Relaxed structures from a DFT study of these cases:
- HfCl4 adsorbed on a full inhibitor layer of trimethoxy(propyl)silane (bound by Si(nPr)(OMe)3 + H* → SiC5H13O2* + CH4O; 2.3 per nm²) on hydroxylated monoclinic ZrO2(-111), with 4.5 bridging OH per nm²
- the reaction O-H* + HfCl4 → O-HfCl3* + HCl at a full inhibitor layer of trimethoxy(propyl)silane (bound by Si(nPr)(OMe)3 + H* → SiC5H13O2* + CH4O; 2.3 per nm²) on hydroxylated monoclinic ZrO2(-111), with 4.5 bridging OH per nm²
- the reaction [C5H13O2Si]* + HfCl4 → Cl* + [C5H13O2Si]HfCl3* at a full inhibitor layer of trimethoxy(propyl)silane (bound by Si(nPr)(OMe)3 + H* → SiC5H13O2* + CH4O; 2.3 per nm²) on hydroxylated monoclinic ZrO2(-111), with 4.5 bridging OH per nm²
- HfCl4 adsorbed on a full inhibitor layer of trimethoxy(propyl)silane (bound by Si(nPr)(OMe)3 + H* → SiC5H13O2* + CH4O; 2.3 per nm²), less one molecule per cell, on hydroxylated monoclinic ZrO2(-111), with 4.5 bridging OH per nm²
- the reaction [C5H13O2Si]* + HfCl4 → Cl* + [C5H13O2Si]HfCl3* at a full inhibitor layer of trimethoxy(propyl)silane (bound by Si(nPr)(OMe)3 + H* → SiC5H13O2* + CH4O; 2.3 per nm²), less one molecule per cell, on hydroxylated monoclinic ZrO2(-111), with 4.5 bridging OH per nm²
- the reaction O-H* + HfCl4 → O-HfCl3* + HCl at a full inhibitor layer of trimethoxy(propyl)silane (bound by Si(nPr)(OMe)3 + H* → SiC5H13O2* + CH4O; 2.3 per nm²), less one molecule per cell, on hydroxylated monoclinic ZrO2(-111), with 4.5 bridging OH per nm²

They can include metastable forms and reference structures, such as a clean host or a free molecule. Learned potentials proposed many of the starting structures, and made any amorphous part.

A slab (C15Cl4H48HfO84Si3Zr36), relaxed in r2SCAN+rVV10 with the first 45 atoms held:
191
Lattice="11.9703 0 0 -4.9808 11.1149 0 0 0 32.5" pbc="T T F"
H 0.136 2.003 6.001
H 6.455 5.707 6.001
H 0.808 9.414 6
H 7.439 2.711 6.131
H 1.79 6.416 6.131
H -3.862 10.115 6.135
O -0.314 2.757 6.399
O 6.005 6.461 6.4
O 0.357 10.167 6.4
O 7.946 3.331 6.665
O 2.297 7.037 6.664
O -3.355 10.739 6.665
O 10.665 0.424 7.316
O 5.014 4.129 7.315
O -0.636 7.834 7.316
O 4.149 0.677 7.63
O 8.146 0.699 7.563
Zr 9.684 2.355 7.648
O -1.501 4.382 7.631
O 2.496 4.404 7.561
Zr 4.033 6.059 7.648
O -3.155 8.109 7.562
O 4.819 8.087 7.63
Zr -1.617 9.764 7.648
Zr 3.741 2.632 8.046
Zr -1.91 6.337 8.046
Zr 4.411 10.042 8.046
Zr 6.226 0.108 8.101
Zr 0.575 3.813 8.1
Zr 6.894 7.518 8.101
O 1.751 2.014 8.175
O 8.07 5.719 8.178
O 2.42 9.424 8.178
Zr 0.501 0.4 8.405
Zr 6.821 4.106 8.405
Zr 1.17 7.811 8.405
O 5.89 2.14 8.743
O 0.24 5.845 8.743
O 6.559 9.55 8.743
O -0.659 2.231 9.026
O 5.661 5.936 9.027
O 0.01 9.641 9.027
O 8.57 3.07 9.241
O 2.919 6.775 9.241
O -2.731 10.48 9.241
O 3.789 2.987 9.989
O -1.861 6.692 9.989
O 4.458 10.397 9.989
O 6.672 0.174 10.318
O 1.022 3.88 10.317
O 7.342 7.584 10.317
O 0.25 0.317 10.539
O 6.57 4.021 10.539
O 0.92 7.727 10.54
Zr 5.546 2.035 10.863
Zr -0.105 5.74 10.863
Zr 6.215 9.445 10.862
O 4.252 0.467 11.104
O -1.399 4.172 11.104
O 4.921 7.877 11.104
Zr -0.266 2.323 11.154
Zr 6.054 6.028 11.155
Zr 0.404 9.733 11.155
Zr 8.618 3.538 11.268
Zr 2.967 7.243 11.269
Zr -2.683 10.948 11.268
O 9.73 1.736 11.381
O 4.08 5.441 11.381
O -1.57 9.146 11.381
Zr 8.446 0.152 11.582
Zr 2.796 3.857 11.581
Zr -2.855 7.562 11.581
O 1.797 1.854 11.906
O 8.117 5.559 11.907
O 2.466 9.264 11.908
O 7.291 1.98 12.079
O 1.64 5.685 12.078
O -4.01 9.389 12.078
O 4.589 2.996 12.448
O -1.061 6.701 12.448
O 5.258 10.406 12.446
O -0.272 2.662 13.191
O 6.047 6.365 13.192
O 0.398 10.072 13.193
O 8.908 3.591 13.484
O 3.259 7.295 13.484
O -2.39 11 13.483
O 8.131 0.05 13.679
O 2.48 3.756 13.677
O -3.17 7.46 13.677
Zr 1.485 1.743 14.051
Zr 7.805 5.448 14.053
Zr 2.155 9.153 14.053
Zr 7.648 2.025 14.317
Zr 1.999 5.729 14.312
Zr -3.652 9.434 14.312
O 0.26 0.155 14.533
O 5.673 1.48 14.494
Zr 4.535 3.274 14.468
O 6.579 3.861 14.539
O 0.023 5.186 14.491
Zr -1.116 6.979 14.468
O 0.929 7.566 14.538
O 6.343 8.889 14.491
Zr 5.205 10.683 14.467
Zr -1.276 3.615 14.728
Zr 5.043 7.317 14.73
Zr -0.608 11.024 14.73
O 9.742 1.653 15.01
O 4.09 5.356 15.013
O -1.56 9.062 15.011
O 3.274 1.733 15.104
O -2.376 5.438 15.105
O 3.944 9.141 15.104
O 0.523 2.759 15.686
O 6.842 6.464 15.69
O 1.191 10.169 15.692
H 1.076 3.463 16.083
H 7.394 7.168 16.087
H 1.742 10.872 16.092
O 7.716 1.403 16.304
O 2.059 5.101 16.3
O -3.589 8.801 16.297
O 10.239 0.113 16.727
O 4.578 3.818 16.748
O -1.066 7.528 16.745
Si 9.26 1.544 16.845
O 9.887 3.183 16.772
O 4.227 6.885 16.776
Si -2.051 8.954 16.85
O -1.43 10.595 16.771
Si 3.598 5.248 16.851
H 6.178 2.653 17.306
H 0.538 6.369 17.302
H 6.858 10.055 17.267
H 3.973 1.367 17.448
H 4.653 8.771 17.447
H -1.63 5.06 17.457
C 5.643 3.532 17.663
H 6.339 4.377 17.692
C -0.009 7.237 17.668
H 0.677 8.088 17.721
C 6.281 10.887 17.669
C 3.486 0.464 17.812
H -0.04 0.626 17.816
C 9.823 4.17 17.809
C 4.15 7.877 17.808
H 2.444 0.703 18.038
H 8.782 4.435 18.008
H 3.107 8.127 18.009
H 6.445 0.45 18.23
H 0.825 4.09 18.174
H 7.117 7.824 18.207
H 3.665 10.446 18.617
H 5.842 10.601 18.626
H 3.99 0.104 18.706
C 9.017 1.475 18.73
H 3.06 3.035 18.699
H 5.251 3.343 18.665
H -1.674 3.801 18.717
C 3.334 5.195 18.736
H -2.626 6.745 18.654
H -0.412 7.026 18.661
H 4.633 7.521 18.716
C -2.317 8.899 18.734
H 8.4 2.326 19.043
H 2.695 6.037 19.029
H -2.959 9.74 19.022
C 8.345 0.183 19.235
C 6.823 0.26 19.235
H 9.976 1.616 19.243
C 1.167 3.908 19.193
C -2.967 7.598 19.249
C 7.48 7.63 19.217
C 2.69 3.898 19.261
H 4.284 5.367 19.256
H -1.371 9.073 19.26
H 0.742 2.954 19.523
H 7.055 6.68 19.556
H 1.394 10.445 19.599
H 0.753 4.694 19.831
H 6.476 1.072 19.88
H 7.093 8.421 19.867
H 2.995 3.735 20.301
H -2.642 7.399 20.276
H 3.706 11.071 20.251
Cl 0.329 0.271 21.002
Cl 3.986 1.024 21.555
Hf 1.874 1.158 22.463
Cl 1.349 3.348 22.93
Cl -3.157 11.054 24.411

A slab (C15Cl4H48HfO84Si3Zr36), relaxed in r2SCAN+rVV10 with the first 45 atoms held:
191
Lattice="11.9703 0 0 -4.9808 11.1149 0 0 0 32.5" pbc="T T F"
H 0.136 2.003 6.001
H 6.455 5.707 6.001
H 0.808 9.414 6
H 7.439 2.711 6.131
H 1.79 6.416 6.131
H -3.862 10.115 6.135
O -0.314 2.757 6.399
O 6.005 6.461 6.4
O 0.357 10.167 6.4
O 7.946 3.331 6.665
O 2.297 7.037 6.664
O -3.355 10.739 6.665
O 10.665 0.424 7.316
O 5.014 4.129 7.315
O -0.636 7.834 7.316
O 4.149 0.677 7.63
O 8.146 0.699 7.563
Zr 9.684 2.355 7.648
O -1.501 4.382 7.631
O 2.496 4.404 7.561
Zr 4.033 6.059 7.648
O -3.155 8.109 7.562
O 4.819 8.087 7.63
Zr -1.617 9.764 7.648
Zr 3.741 2.632 8.046
Zr -1.91 6.337 8.046
Zr 4.411 10.042 8.046
Zr 6.226 0.108 8.101
Zr 0.575 3.813 8.1
Zr 6.894 7.518 8.101
O 1.751 2.014 8.175
O 8.07 5.719 8.178
O 2.42 9.424 8.178
Zr 0.501 0.4 8.405
Zr 6.821 4.106 8.405
Zr 1.17 7.811 8.405
O 5.89 2.14 8.743
O 0.24 5.845 8.743
O 6.559 9.55 8.743
O -0.659 2.231 9.026
O 5.661 5.936 9.027
O 0.01 9.641 9.027
O 8.57 3.07 9.241
O 2.919 6.775 9.241
O -2.731 10.48 9.241
O 3.789 2.988 9.99
O -1.861 6.693 9.99
O 4.458 10.398 9.99
O 6.672 0.175 10.318
O 1.022 3.88 10.317
O 7.342 7.585 10.317
O 0.251 0.317 10.539
O 6.57 4.021 10.54
O 0.92 7.726 10.54
Zr 5.546 2.035 10.863
Zr -0.104 5.74 10.863
Zr 6.215 9.445 10.863
O 4.252 0.467 11.104
O -1.398 4.172 11.104
O 4.921 7.877 11.105
Zr -0.265 2.323 11.155
Zr 6.055 6.028 11.154
Zr 0.404 9.733 11.155
Zr 8.618 3.538 11.268
Zr 2.967 7.243 11.268
Zr -2.682 10.948 11.267
O 9.731 1.736 11.381
O 4.08 5.441 11.381
O -1.57 9.146 11.382
Zr 8.447 0.153 11.582
Zr 2.797 3.857 11.582
Zr -2.853 7.562 11.581
O 1.798 1.855 11.907
O 8.118 5.559 11.905
O 2.467 9.265 11.907
O 7.291 1.98 12.079
O 1.641 5.684 12.08
O -4.009 9.39 12.078
O 4.59 2.996 12.449
O -1.06 6.7 12.449
O 5.26 10.407 12.449
O -0.27 2.662 13.191
O 6.05 6.366 13.189
O 0.398 10.072 13.192
O 8.909 3.59 13.484
O 3.258 7.295 13.483
O -2.391 11.002 13.484
O 8.131 0.051 13.677
O 2.481 3.755 13.679
O -3.169 7.46 13.677
Zr 7.807 5.447 14.049
Zr 1.487 1.743 14.051
Zr 2.155 9.153 14.051
Zr 7.65 2.024 14.316
Zr 2 5.729 14.316
Zr -3.652 9.436 14.31
O 0.26 0.157 14.54
O 5.674 1.48 14.497
Zr 4.535 3.274 14.471
O 6.58 3.861 14.54
O 0.025 5.185 14.498
Zr -1.114 6.978 14.469
O 0.93 7.566 14.54
O 6.344 8.89 14.492
Zr 5.204 10.685 14.469
Zr -1.277 3.612 14.729
Zr 5.043 7.319 14.725
Zr -0.607 11.024 14.731
O 9.743 1.652 15.011
O 4.093 5.357 15.008
O -1.559 9.063 15.012
O 3.275 1.732 15.108
O -2.376 5.436 15.104
O 3.945 9.143 15.102
O 0.525 2.76 15.688
O 6.845 6.465 15.684
O 1.194 10.17 15.688
H 1.077 3.465 16.081
H 7.402 7.176 16.062
H 1.747 10.875 16.08
O 7.715 1.397 16.303
O 2.067 5.103 16.305
O -3.59 8.807 16.295
O 4.582 3.822 16.75
O -1.07 7.524 16.747
O 10.23 0.115 16.752
O 9.885 3.181 16.775
O 4.23 6.891 16.767
Si -2.051 8.953 16.849
O -1.415 10.588 16.779
Si 9.251 1.544 16.859
Si 3.604 5.252 16.857
H 6.184 2.656 17.302
H 0.53 6.359 17.306
H 6.861 10.075 17.298
H -1.621 5.061 17.441
H 4.699 8.77 17.438
H 4.041 1.344 17.466
C 5.666 3.55 17.648
H 6.37 4.388 17.639
H 0.031 0.688 17.672
C -0.003 7.241 17.661
H 0.694 8.085 17.686
C 6.328 10.955 17.656
C 3.508 0.462 17.816
C 9.837 4.174 17.808
C 4.178 7.885 17.798
H 2.47 0.743 18.007
H 8.801 4.441 18.023
H 3.141 8.159 18.004
H 7.163 7.699 18.068
H 6.517 0.26 18.173
H 0.869 3.997 18.182
H 3.97 0.088 18.728
C 8.998 1.504 18.744
H 5.294 3.391 18.662
H -1.644 3.812 18.711
C 3.356 5.211 18.743
H -2.581 6.732 18.708
H -0.393 7.057 18.663
H 4.653 7.517 18.705
C -2.333 8.894 18.731
H 5.948 10.771 18.664
H 3.123 3.047 18.759
H 3.793 10.453 18.793
H 8.359 2.349 19.029
H 2.715 6.053 19.032
H -2.975 9.737 19.016
C 7.469 7.578 19.106
C 6.848 0.179 19.208
C 1.208 3.89 19.212
C -2.984 7.596 19.244
C 8.369 0.216 19.307
H 9.952 1.689 19.252
C 2.73 3.916 19.296
H 4.31 5.398 19.253
H -1.391 9.063 19.267
H 7.041 6.643 19.48
H 0.806 2.953 19.608
H 1.468 10.364 19.623
H 7.017 8.412 19.657
H 6.403 1.01 19.763
H 0.773 4.71 19.791
H 3.023 3.782 20.343
H -2.724 7.443 20.298
H 8.649 0.102 20.36
Cl 4.428 8.408 21.444
Cl -4.069 9.868 22.032
Cl 7.304 6.125 22.456
Hf 6.393 8.234 22.638
Cl 5.875 8.562 24.853

A slab (C15Cl4H48HfO84Si3Zr36), relaxed in r2SCAN+rVV10 with the first 45 atoms held:
191
Lattice="11.9703 0 0 -4.9808 11.1149 0 0 0 32.5" pbc="T T F"
H 0.136 2.003 6.001
H 6.455 5.707 6.001
H 0.808 9.414 6
H 7.439 2.711 6.131
H 1.79 6.416 6.131
H -3.862 10.115 6.135
O -0.314 2.757 6.399
O 6.005 6.461 6.4
O 0.357 10.167 6.4
O 7.946 3.331 6.665
O 2.297 7.037 6.664
O -3.355 10.739 6.665
O 10.665 0.424 7.316
O 5.014 4.129 7.315
O -0.636 7.834 7.316
O 4.149 0.677 7.63
O 8.146 0.699 7.563
Zr 9.684 2.355 7.648
O -1.501 4.382 7.631
O 2.496 4.404 7.561
Zr 4.033 6.059 7.648
O -3.155 8.109 7.562
O 4.819 8.087 7.63
Zr -1.617 9.764 7.648
Zr 3.741 2.632 8.046
Zr -1.91 6.337 8.046
Zr 4.411 10.042 8.046
Zr 6.226 0.108 8.101
Zr 0.575 3.813 8.1
Zr 6.894 7.518 8.101
O 1.751 2.014 8.175
O 8.07 5.719 8.178
O 2.42 9.424 8.178
Zr 0.501 0.4 8.405
Zr 6.821 4.106 8.405
Zr 1.17 7.811 8.405
O 5.89 2.14 8.743
O 0.24 5.845 8.743
O 6.559 9.55 8.743
O -0.659 2.231 9.026
O 5.661 5.936 9.027
O 0.01 9.641 9.027
O 8.57 3.07 9.241
O 2.919 6.775 9.241
O -2.731 10.48 9.241
O 3.788 2.986 9.989
O -1.862 6.691 9.99
O 4.458 10.396 9.99
O 6.671 0.174 10.318
O 1.021 3.88 10.318
O 7.341 7.584 10.318
O 0.25 0.317 10.54
O 6.57 4.022 10.54
O 0.92 7.726 10.54
Zr 5.545 2.035 10.862
Zr -0.104 5.74 10.863
Zr 6.216 9.445 10.863
O 4.252 0.467 11.107
O -1.398 4.172 11.106
O 4.921 7.877 11.106
Zr -0.265 2.323 11.156
Zr 6.055 6.028 11.156
Zr 0.404 9.732 11.156
Zr 8.619 3.539 11.268
Zr 2.968 7.244 11.269
Zr -2.683 10.949 11.268
O 9.731 1.736 11.382
O 4.08 5.441 11.382
O -1.57 9.146 11.381
Zr 8.446 0.151 11.581
Zr 2.796 3.857 11.581
Zr -2.854 7.561 11.583
O 1.796 1.855 11.909
O 8.117 5.56 11.909
O 2.467 9.265 11.908
O 7.292 1.98 12.076
O 1.641 5.685 12.079
O -4.009 9.389 12.077
O 4.589 2.999 12.445
O -1.062 6.701 12.449
O 5.259 10.408 12.448
O -0.272 2.66 13.195
O 6.048 6.363 13.195
O 0.398 10.066 13.194
O 8.909 3.594 13.485
O 3.257 7.298 13.486
O -2.394 11.003 13.485
O 8.13 0.047 13.677
O 2.48 3.753 13.678
O -3.17 7.457 13.68
Zr 1.486 1.745 14.057
Zr 7.807 5.45 14.057
Zr 2.156 9.154 14.057
Zr 7.646 2.028 14.307
Zr 1.996 5.732 14.313
Zr -3.655 9.438 14.311
O 0.255 0.16 14.543
O 5.67 1.48 14.475
Zr 4.532 3.271 14.466
O 6.576 3.865 14.538
O 0.021 5.185 14.485
Zr -1.118 6.976 14.47
O 0.927 7.568 14.546
O 6.34 8.89 14.481
Zr 5.202 10.681 14.468
Zr -1.275 3.611 14.732
Zr 5.044 7.318 14.73
Zr -0.605 11.023 14.728
O 9.734 1.653 15.009
O 4.086 5.36 15.007
O -1.565 9.063 15.008
O 3.276 1.731 15.113
O -2.375 5.433 15.118
O 3.945 9.14 15.117
O 0.529 2.773 15.695
O 6.847 6.476 15.695
O 1.199 10.183 15.69
H 1.079 3.486 16.081
H 7.397 7.184 16.089
H 1.747 10.895 16.081
O 7.709 1.403 16.286
O 2.066 5.098 16.294
O -3.59 8.824 16.293
O 4.587 3.808 16.743
O -1.074 7.52 16.746
O 10.225 0.107 16.752
Si 9.251 1.538 16.842
O 9.927 3.151 16.793
Si 3.61 5.238 16.841
O 4.266 6.862 16.787
Si -2.045 8.955 16.842
O -1.376 10.573 16.779
H 0.475 6.307 17.343
H 4.063 1.339 17.438
H 6.161 2.631 17.353
H 6.802 10.028 17.366
H 6.447 4.377 17.475
H -1.705 5.046 17.476
H 4.602 8.761 17.458
H 0.077 0.651 17.587
C 5.704 3.585 17.616
H 0.745 8.039 17.604
C 0 7.237 17.652
C 6.325 10.963 17.658
C 3.828 0.364 17.865
C -1.752 4.035 17.881
C 4.506 7.759 17.876
H -0.794 3.765 18.332
H 1.853 3.55 18.417
H 5.425 7.478 18.397
H 2.397 11.063 18.367
H 4.656 0.014 18.486
H 2.93 0.462 18.472
H 7.979 7.471 18.452
H 9.431 3.993 18.632
H 3.67 7.749 18.574
C 8.866 1.473 18.705
H 5.375 3.569 18.655
C 3.256 5.171 18.71
H -0.377 7.142 18.672
C -2.398 8.894 18.71
H 5.956 10.89 18.682
H 8.18 2.309 18.9
H 2.535 5.976 18.908
H -3.053 9.745 18.938
H -2.493 6.743 18.962
C 8.147 0.182 19.111
H 3.36 3.05 19.142
C 2.612 3.851 19.149
C -3.136 7.616 19.12
H 3.865 10.454 19.089
H -1.513 9.035 19.344
H 9.727 1.643 19.364
H 4.119 5.389 19.351
C 7.5 0.267 20.489
H 6.765 1.079 20.497
C 1.973 3.933 20.53
H 1.17 4.674 20.544
C 8.35 7.633 20.565
H 7.652 8.459 20.73
H 1.55 2.976 20.847
H 7.837 6.705 20.833
H 2.003 10.458 20.763
H 8.237 0.487 21.265
H 2.703 4.25 21.282
H -2.787 7.767 21.259
Cl 3.68 0.629 21.382
Cl 5.808 3.813 21.495
Hf 4.797 2.137 22.721
Cl 6.38 1.026 23.963
Cl 3.301 3.082 24.189

A slab (C15H48O84Si3Zr36), relaxed in r2SCAN+rVV10 with the first 45 atoms held:
186
Lattice="11.9703 0 0 -4.9808 11.1149 0 0 0 30" pbc="T T F"
H 0.136 2.003 6.001
H 6.455 5.707 6.001
H 0.808 9.414 6
H 7.439 2.711 6.131
H 1.79 6.416 6.131
H -3.862 10.115 6.135
O -0.314 2.757 6.399
O 6.005 6.461 6.4
O 0.357 10.167 6.4
O 7.946 3.331 6.665
O 2.297 7.037 6.664
O -3.355 10.739 6.665
O 10.665 0.424 7.316
O 5.014 4.129 7.315
O -0.636 7.834 7.316
O 4.149 0.677 7.63
O 8.146 0.699 7.563
Zr 9.684 2.355 7.648
O -1.501 4.382 7.631
O 2.496 4.404 7.561
Zr 4.033 6.059 7.648
O -3.155 8.109 7.562
O 4.819 8.087 7.63
Zr -1.617 9.764 7.648
Zr 3.741 2.632 8.046
Zr -1.91 6.337 8.046
Zr 4.411 10.042 8.046
Zr 6.226 0.108 8.101
Zr 0.575 3.813 8.1
Zr 6.894 7.518 8.101
O 1.751 2.014 8.175
O 8.07 5.719 8.178
O 2.42 9.424 8.178
Zr 0.501 0.4 8.405
Zr 6.821 4.106 8.405
Zr 1.17 7.811 8.405
O 5.89 2.14 8.743
O 0.24 5.845 8.743
O 6.559 9.55 8.743
O -0.659 2.231 9.026
O 5.661 5.936 9.027
O 0.01 9.641 9.027
O 8.57 3.07 9.241
O 2.919 6.775 9.241
O -2.731 10.48 9.241
O 3.789 2.987 9.989
O -1.862 6.692 9.989
O 4.458 10.397 9.989
O 6.672 0.174 10.317
O 1.022 3.879 10.316
O 7.342 7.585 10.317
O 0.25 0.317 10.539
O 6.571 4.022 10.539
O 0.92 7.727 10.539
Zr 5.546 2.035 10.862
Zr -0.105 5.74 10.862
Zr 6.215 9.445 10.862
O 4.253 0.467 11.104
O -1.398 4.172 11.104
O 4.922 7.877 11.104
Zr -0.266 2.322 11.155
Zr 6.054 6.028 11.156
Zr 0.404 9.732 11.156
Zr 8.618 3.54 11.268
Zr 2.968 7.245 11.268
Zr -2.682 10.949 11.268
O 9.73 1.736 11.382
O 4.08 5.441 11.382
O -1.57 9.146 11.382
Zr 8.446 0.152 11.581
Zr 2.796 3.856 11.58
Zr -2.855 7.562 11.581
O 1.797 1.854 11.907
O 8.116 5.56 11.908
O 2.465 9.265 11.908
O 7.292 1.98 12.076
O 1.641 5.685 12.076
O -4.009 9.39 12.077
O 4.59 2.997 12.446
O -1.061 6.702 12.446
O 5.258 10.407 12.446
O -0.271 2.659 13.192
O 6.049 6.366 13.193
O 0.397 10.069 13.194
O 8.909 3.594 13.483
O 3.258 7.299 13.484
O -2.392 11.004 13.485
O 8.13 0.048 13.676
O 2.481 3.752 13.675
O -3.169 7.458 13.677
Zr 1.487 1.744 14.055
Zr 7.807 5.45 14.055
Zr 2.155 9.154 14.055
Zr 7.647 2.028 14.31
Zr 1.996 5.731 14.307
Zr -3.655 9.438 14.31
O 0.256 0.16 14.539
O 5.671 1.48 14.481
Zr 4.533 3.271 14.466
O 6.577 3.865 14.537
O 0.02 5.185 14.479
Zr -1.118 6.976 14.467
O 0.926 7.568 14.539
O 6.34 8.89 14.482
Zr 5.202 10.682 14.467
Zr -1.274 3.611 14.728
Zr 5.044 7.317 14.73
Zr -0.605 11.023 14.731
O 9.736 1.653 15.005
O 4.087 5.358 15.005
O -1.565 9.064 15.009
O 3.276 1.731 15.115
O -2.375 5.434 15.115
O 3.944 9.14 15.114
O 0.53 2.772 15.69
O 6.847 6.477 15.693
O 1.198 10.182 15.692
H 1.081 3.484 16.076
H 7.397 7.186 16.084
H 1.747 10.892 16.083
O 7.714 1.409 16.29
O 2.062 5.099 16.283
O -3.59 8.816 16.29
O 10.23 0.107 16.746
O 4.591 3.816 16.747
O -1.07 7.516 16.744
Si 9.257 1.539 16.843
O 9.93 3.155 16.786
Si 3.604 5.24 16.84
O 4.261 6.861 16.786
Si -2.046 8.948 16.841
O -1.379 10.568 16.787
H 6.138 2.622 17.391
H 0.474 6.303 17.355
H 6.786 10.004 17.369
H 0.105 0.625 17.545
H 4.047 1.33 17.462
H 6.457 4.364 17.477
H -1.713 5.053 17.462
H 4.567 8.766 17.457
C 5.698 3.589 17.63
H 0.753 8.038 17.591
C 6.335 10.957 17.644
C 0.004 7.241 17.652
C 3.848 0.344 17.88
C -1.747 4.042 17.87
C 4.489 7.763 17.875
H 1.795 3.579 18.349
H -0.782 3.782 18.313
H 5.414 7.496 18.393
H 2.406 11.069 18.394
H 4.708 -0.001 18.459
H 2.972 0.411 18.524
H 7.985 7.442 18.458
H 9.444 3.994 18.628
H 3.655 7.738 18.574
C 8.887 1.473 18.707
H 5.362 3.6 18.669
C 3.222 5.159 18.702
H -0.371 7.162 18.674
C -2.405 8.885 18.707
H 5.976 10.918 18.674
H 8.2 2.307 18.91
H 2.503 5.966 18.9
H -3.073 9.729 18.925
H 3.292 3.024 19.049
H -2.479 6.735 18.978
C 8.18 0.177 19.117
C 2.558 3.835 19.093
C -3.131 7.602 19.125
H 3.897 10.451 19.056
H -1.527 9.039 19.346
H 9.753 1.645 19.358
H 4.072 5.358 19.366
C 7.58 0.236 20.517
C 1.921 3.861 20.477
H 1.142 4.627 20.531
H 6.83 1.029 20.583
C 8.357 7.63 20.571
H 1.463 2.902 20.731
H 7.671 8.465 20.733
H 7.835 6.71 20.844
H 2.116 10.41 20.791
H 2.661 4.093 21.247
H 8.347 0.449 21.266
H -2.776 7.757 21.261
